Relaxed structures: F-43m ZnTe(110) on P42/nmc ZrO2(001)

3 cells of ZnTe(110) on 6 of ZrO2(001), with [1-1-2] along [100]; the film is strained by +2.4% and −3.5% in the plane and +0.8% along its normal. The learned potential PET-MAD placed the film on the substrate, for up to three pairs of terminations. DFT then relaxed up to 6 Å on each side of the interface, with the rest of the substrate held and the rest of the film rigid, and the same atoms of each slab alone.

The interface (84 O, 27 Te, 27 Zn and 42 Zr atoms), relaxed in r2SCAN+rVV10:
180
Lattice="7.1917 0 0 0 10.7875 0 0 0 50.4" pbc="T T F"
O 1.779 0.008 6.68
O 5.375 0.008 6.68
O 1.779 3.604 6.68
O 5.375 3.604 6.68
O 1.779 7.199 6.68
O 5.375 7.199 6.68
Zr 1.781 1.804 7.627
Zr 5.377 1.804 7.627
Zr 1.781 5.4 7.627
Zr 5.377 5.4 7.627
Zr 1.781 8.995 7.627
Zr 5.377 8.995 7.627
O 3.58 1.808 8.565
O 7.176 1.808 8.565
O 3.58 5.404 8.565
O 7.176 5.404 8.565
O 3.58 9 8.565
O 7.176 9 8.565
O 1.781 0.009 9.297
O 5.377 0.009 9.297
O 1.781 3.605 9.297
O 5.377 3.605 9.297
O 1.781 7.201 9.297
O 5.377 7.201 9.297
Zr 3.577 0.001 10.267
Zr 7.173 0.001 10.267
Zr 3.577 3.597 10.267
Zr 7.173 3.597 10.267
Zr 3.577 7.193 10.267
Zr 7.173 7.193 10.267
O 3.589 1.799 11.272
O 7.185 1.799 11.272
O 3.589 5.395 11.272
O 7.185 5.395 11.272
O 3.589 8.991 11.272
O 7.185 8.991 11.272
O 1.796 0 11.877
O 5.392 0 11.877
O 1.796 3.596 11.877
O 5.392 3.596 11.877
O 1.796 7.192 11.877
O 5.392 7.192 11.877
Zr 1.798 1.798 12.886
Zr 5.394 1.798 12.886
Zr 1.798 5.394 12.886
Zr 5.394 5.394 12.886
Zr 1.798 8.99 12.886
Zr 5.394 8.99 12.886
O 0 1.798 13.927
O 3.596 1.798 13.927
O 0 5.394 13.927
O 3.596 5.394 13.927
O 0 8.99 13.927
O 3.596 8.99 13.927
O 1.798 0 14.446
O 5.394 0 14.446
O 1.798 3.596 14.446
O 5.394 3.596 14.446
O 1.798 7.192 14.446
O 5.394 7.192 14.446
Zr 0 0 15.487
Zr 3.596 0 15.487
Zr 0 3.596 15.487
Zr 3.596 3.596 15.487
Zr 0 7.192 15.487
Zr 3.596 7.192 15.487
O 0 1.798 16.528
O 3.596 1.798 16.528
O 0 5.394 16.528
O 3.596 5.394 16.528
O 0 8.99 16.528
O 3.596 8.99 16.528
O 1.798 0 17.046
O 5.394 0 17.046
O 1.798 3.596 17.046
O 5.394 3.596 17.046
O 1.798 7.192 17.046
O 5.394 7.192 17.046
Zr 1.798 1.798 18.088
Zr 5.394 1.798 18.088
Zr 1.798 5.394 18.088
Zr 5.394 5.394 18.088
Zr 1.798 8.99 18.088
Zr 5.394 8.99 18.088
O 3.593 1.733 19.112
O 0.004 1.839 19.102
O 7.189 5.292 19.089
O 3.593 5.444 19.113
O 3.595 8.975 19.096
O 7.189 9.038 19.102
O 1.759 7.192 19.538
O 5.359 3.58 19.685
O 5.459 7.173 19.716
O 1.806 10.78 19.737
O 5.407 0.029 19.759
O 1.88 3.595 19.79
Zr 3.539 7.199 20.545
Zr 7.173 3.625 20.627
Zr 3.564 0.011 20.73
Zr 7.179 0.031 20.736
Zr 0.075 7.229 20.731
Zr 3.655 3.623 20.834
O 0.409 5.347 21.623
O 3.929 8.932 21.605
O 0.131 9.017 21.648
O 3.825 1.785 21.737
O 0.294 1.898 21.661
O 3.938 5.512 21.675
O 1.947 7.247 22.083
O 5.549 3.749 22.418
O 6.008 0.04 22.608
O 5.943 7.187 22.642
O 2.242 10.698 22.558
O 2.377 3.689 22.756
Zr 5.866 1.927 23.31
Zr 1.695 5.522 23.278
Zr 2.797 8.75 23.382
Zr 2.224 1.725 23.486
Zr 5.152 5.566 23.455
Zr 6.283 8.989 23.539
O 3.381 6.539 24.025
O 0.358 2.164 24.241
O 7.178 5.308 24.35
O 1.015 8.742 24.341
O 4.441 9.269 24.283
O 4.135 1.65 24.367
Te 4.123 4.238 26.191
Zn 6.662 5.132 26.276
Te 1.769 0.504 26.378
Zn 4.098 1.623 26.372
Te 6.137 7.689 26.422
Zn 1.259 8.761 26.405
Te 5.351 0.616 28.409
Zn 0.593 1.54 28.432
Te 0.604 4.169 28.381
Zn 3.028 5.202 28.393
Te 2.736 7.8 28.386
Zn 5.128 8.787 28.522
Zn 4.138 1.555 30.547
Zn 6.55 5.136 30.526
Te 1.708 0.597 30.603
Te 4.112 4.205 30.564
Te 6.416 7.789 30.58
Zn 1.655 8.732 30.586
Te 5.275 0.614 32.732
Zn 0.518 1.554 32.732
Te 0.48 4.21 32.732
Zn 2.915 5.15 32.732
Te 2.878 7.806 32.732
Zn 5.312 8.746 32.732
Te 1.679 0.614 34.9
Zn 4.114 1.554 34.901
Te 4.076 4.21 34.9
Zn 6.511 5.15 34.901
Te 6.473 7.806 34.9
Zn 1.716 8.746 34.901
Te 5.275 0.614 37.069
Zn 0.518 1.554 37.069
Te 0.48 4.21 37.069
Zn 2.915 5.15 37.069
Te 2.878 7.806 37.069
Zn 5.312 8.746 37.069
Te 1.667 0.621 39.249
Zn 4.106 1.561 39.207
Te 4.065 4.217 39.249
Zn 6.503 5.157 39.207
Te 6.462 7.813 39.249
Zn 1.709 8.753 39.207
Te 5.283 0.61 41.365
Te 0.488 4.205 41.365
Te 2.885 7.801 41.365
Zn 0.534 1.54 41.478
Zn 2.932 5.136 41.478
Zn 5.329 8.732 41.478
Zn 3.743 1.848 43.026
Zn 6.14 5.443 43.026
Zn 1.346 9.039 43.026
Te 1.549 0.72 43.759
Te 3.947 4.316 43.759
Te 6.344 7.911 43.759

The strained slab of F-43m ZnTe(110) alone (27 Te and 27 Zn atoms), relaxed in r2SCAN+rVV10:
54
Lattice="7.1917 0 0 0 10.7875 0 0 0 30.72" pbc="T T F"
Te 1.544 0.737 6.5
Te 3.941 4.334 6.501
Te 6.339 7.93 6.501
Zn 3.735 1.868 7.235
Zn 6.133 5.464 7.235
Zn 1.339 9.059 7.235
Zn 0.529 1.559 8.783
Zn 2.926 5.155 8.783
Zn 5.325 8.75 8.784
Te 5.277 0.628 8.897
Te 0.482 4.224 8.897
Te 2.88 7.82 8.897
Te 1.664 0.639 11.01
Te 4.061 4.235 11.01
Te 6.458 7.831 11.011
Zn 4.102 1.58 11.054
Zn 6.498 5.176 11.055
Zn 1.704 8.772 11.054
Te 5.274 0.63 13.192
Zn 0.516 1.57 13.193
Te 0.479 4.225 13.192
Zn 2.914 5.166 13.193
Te 2.876 7.821 13.192
Zn 5.311 8.762 13.193
Te 1.678 0.63 15.361
Zn 4.112 1.57 15.361
Te 4.075 4.225 15.361
Zn 6.51 5.166 15.361
Te 6.472 7.821 15.361
Zn 1.715 8.762 15.361
Te 5.274 0.63 17.529
Zn 0.516 1.57 17.53
Te 0.479 4.225 17.529
Zn 2.914 5.166 17.53
Te 2.876 7.821 17.529
Zn 5.311 8.762 17.53
Te 1.666 0.637 19.71
Zn 4.105 1.577 19.668
Te 4.064 4.233 19.71
Zn 6.502 5.173 19.668
Te 6.461 7.828 19.71
Zn 1.708 8.769 19.668
Te 5.281 0.625 21.825
Te 0.487 4.221 21.825
Te 2.884 7.817 21.825
Zn 0.533 1.556 21.939
Zn 2.93 5.152 21.939
Zn 5.328 8.748 21.939
Zn 3.742 1.863 23.487
Zn 6.139 5.459 23.487
Zn 1.345 9.055 23.487
Te 1.548 0.735 24.22
Te 3.946 4.331 24.22
Te 6.343 7.927 24.22
